Relaxed crystal structures

Y3AlN2 (P63/mmc), relaxed in r2SCAN:
{"group": "P6_3/mmc", "cell": {"a": 3.482, "c": 21.04}, "sites": [["Y", "2a", 0, 0, 0], ["Y", "4f", "1/3", "2/3", 0.1304], ["Al", "2b", 0, 0, 0.25], ["N", "4f", "1/3", "2/3", 0.5689]]}

Y4Zn3Al (Pmmm), relaxed in r2SCAN:
{"group": "Pmmm", "cell": {"a": 3.57, "b": 5.068, "c": 10.124}, "sites": [["Y", "1a", 0, 0, 0], ["Y", "1c", 0, 0, 0.5], ["Y", "2r", 0, 0.5, 0.2464], ["Zn", "1f", 0.5, 0.5, 0], ["Zn", "2s", 0.5, 0, 0.2517], ["Al", "1h", 0.5, 0.5, 0.5]]}

Zr3AlN (Cmcm), relaxed in PBEsol:
{"group": "Cmcm", "cell": {"a": 3.338, "b": 11.447, "c": 8.94}, "sites": [["Zr", "4c", 0, 0.044, 0.25], ["Zr", "8f", 0, 0.3735, 0.0416], ["Al", "4c", 0, 0.7476, 0.25], ["N", "4a", 0, 0, 0]]}

Y3Al4 (Immm), relaxed in r2SCAN:
{"group": "Immm", "cell": {"a": 3.698, "b": 4.456, "c": 19.596}, "sites": [["Y", "2a", 0, 0, 0], ["Y", "4j", 0.5, 0, 0.3061], ["Al", "4i", 0, 0, 0.4339], ["Al", "4j", 0.5, 0, 0.1388]]}

Y3CoAl3 (C2/m), relaxed in r2SCAN:
{"group": "C2/m", "cell": {"a": 11.422, "b": 3.72, "c": 15.279, "beta": 106.75}, "sites": [["Y", "4i", 0.0173, 0, 0.3877], ["Y", "4i", 0.125, 0, 0.9225], ["Y", "4i", 0.2416, 0, 0.241], ["Co", "4i", 0.2918, 0, 0.6261], ["Al", "4i", 0.3173, 0, 0.4637], ["Al", "4i", 0.4028, 0, 0.923], ["Al", "4i", 0.4773, 0, 0.7702]]}

Y3CoAl3 (Imm2), relaxed in r2SCAN:
{"group": "Imm2", "cell": {"a": 3.73, "b": 4.437, "c": 18.969}, "sites": [["Y", "2a", 0, 0, 0.003], ["Y", "2b", 0, 0.5, 0.1814], ["Y", "2b", 0, 0.5, 0.8043], ["Co", "2a", 0, 0, 0.5692], ["Al", "2a", 0, 0, 0.4386], ["Al", "2b", 0, 0.5, 0.6313], ["Al", "2b", 0, 0.5, 0.3587]]}
